Relaxed surfaces of NaDyS2 (R-3m)

Miller indices refer to the conventional cell with roughly a = 4.0 Å, c = 19.8 Å. A slab's termination, or an adsorbate's site, needn't be the most stable one. Unless it was free, the lattice is the bulk crystal's, which may come from another functional.

A (10-14) slab (6 Dy, 6 Na and 12 S atoms), relaxed in r2SCAN+rVV10:
24
Lattice="3.9525 0 0 0 7.995 0 0 0 29.5414" pbc="T T F"
S 0 4.277 7.621
Na 1.976 2.187 7.72
S 0 7.969 7.802
Dy 1.976 6.046 7.908
Dy 0 0.13 10.525
Na 0 4.079 10.514
S 1.976 6.202 10.531
S 1.976 1.997 10.624
S 0 0.156 13.274
Dy 1.976 2.046 13.367
S 0 3.938 13.44
Na 1.976 6.044 13.388
S 1.976 2.104 16.101
Dy 0 3.995 16.174
Na 0 7.992 16.154
S 1.976 5.885 16.268
S 0 4.044 18.918
Na 1.976 1.962 19.028
Dy 1.976 5.911 19.016
S 0 7.834 19.011
Dy 0 7.99 21.633
S 1.976 6.067 21.739
Na 0 3.854 21.821
S 1.976 1.764 21.921

A (10-17) slab (14 Dy, 14 Na and 28 S atoms), relaxed in r2SCAN+rVV10:
56
Lattice="7.9049 0 0 -1.9762 10.3383 0 0 0 30.5539" pbc="T T F"
Na 5.927 9.977 7.794
S -0.024 8.2 8.319
S 3.976 8.199 8.32
Dy 1.975 6.446 8.934
Dy 5.931 6.406 8.994
S 0.014 4.628 9.153
S 3.938 4.645 9.166
Na 2.006 2.762 9.883
Na 5.896 2.759 9.878
S -0.001 0.68 10.396
S 3.953 0.68 10.474
Dy 0.02 9.183 10.86
Dy 3.932 9.18 10.86
S 1.974 7.328 11.41
S 5.931 7.341 11.443
Na 0.004 5.281 12.014
Na 3.949 5.286 12.017
S 1.974 3.291 12.671
S 5.931 3.293 12.666
Dy 3.953 1.443 13.091
Dy -0.001 1.451 13.085
S -0.008 9.945 13.506
S 3.96 9.944 13.508
Na 1.975 7.95 14.214
Na 5.93 7.95 14.218
S 3.95 5.931 14.839
S 0.002 5.935 14.856
Dy 1.979 4.084 15.279
Dy 5.926 4.088 15.274
S -0.002 2.238 15.698
S 3.955 2.241 15.715
Na 1.975 0.222 16.336
Na 5.93 0.223 16.34
S 1.969 8.567 17.046
S 5.937 8.565 17.048
Dy 0.001 6.721 17.469
Dy 3.952 6.729 17.463
S 1.974 4.88 17.888
S 5.931 4.881 17.883
Na -0.004 2.891 18.54
Na 3.956 2.887 18.537
S 1.974 0.832 19.111
S 5.931 0.844 19.144
Dy 1.997 9.33 19.693
Dy 5.908 9.328 19.694
S 3.952 7.493 20.08
S 0.001 7.493 20.158
Na 2.009 5.413 20.676
Na 5.899 5.411 20.671
S -0.014 3.544 21.401
S 3.967 3.528 21.388
Dy 5.93 1.726 21.62
Dy 1.974 1.766 21.56
S -1.953 10.311 22.235
S 1.953 10.312 22.234
Na 0.001 8.534 22.76

A (0001) slab (4 Dy, 4 Na and 8 S atoms), relaxed in r2SCAN+rVV10:
16
Lattice="3.9525 0 0 0 6.8459 0 0 0 28.4687" pbc="T T F"
Na 0 0.032 8.066
S 1.976 5.716 9.408
S 0 2.274 9.467
Dy 0 4.538 10.923
Dy 1.976 1.165 10.978
S 1.976 3.448 12.458
S 0 6.821 12.463
Na 0 2.275 14.236
Na 1.976 5.712 14.232
S 1.976 1.166 16.006
S 0 4.539 16.011
Dy 1.976 3.449 17.545
Dy 0 6.822 17.491
S 1.976 5.713 19.002
S 0 2.271 19.061
Na 1.976 1.109 20.403

A (1 0 -1 10) slab (7 Dy, 7 Na and 14 S atoms), relaxed in r2SCAN+rVV10:
28
Lattice="3.9525 0 0 0 13.1633 0 0 0 27.0621" pbc="T T F"
S 0 2.203 7.733
Dy 1.976 0.6 8.593
Na 0 7.046 8.619
S 0 11.988 9.126
S 1.976 5.395 9.318
Dy 0 3.577 9.975
Na 1.976 10.371 10.202
S 1.976 1.908 10.903
S 0 8.351 11.039
Na 0 0.006 11.816
Dy 1.976 6.548 11.809
S 0 4.834 12.506
S 1.976 11.297 12.84
Na 1.976 2.967 13.531
Dy 0 9.549 13.531
S 1.976 7.8 14.222
S 0 1.1 14.557
Na 0 5.928 15.247
Dy 1.976 12.549 15.253
S 0 10.746 16.023
S 1.976 4.026 16.159
Na 1.976 8.726 16.86
Dy 0 2.357 17.087
S 1.976 0.539 17.744
S 0 7.109 17.936
Na 0 12.051 18.443
Dy 1.976 5.334 18.469
S 0 3.731 19.329
